Relaxed structures from a DFT study of the gas-phase protolysis CuCl + HI → CuI + HCl

They can include metastable forms and fragments. Learned potentials proposed many of the starting structures.

The products' complex (1 Cl, 1 Cu, 1 H and 1 I atoms, singlet), relaxed in ωB97X-D3(BJ):
4
pbc="F F F"
Cu 0.186 -0.345 -0.551
Cl 0.536 0.222 1.608
I -0.25 -0.886 -2.817
H -0.472 1.009 1.76

The reactants' complex (1 Cl, 1 Cu, 1 H and 1 I atoms, singlet), relaxed in ωB97X-D3(BJ):
4
pbc="F F F"
Cu 0.048 -0.851 -0.048
Cl 0.015 -2.643 -1.129
I 0.093 1.258 1.218
H -0.156 2.236 -0.041
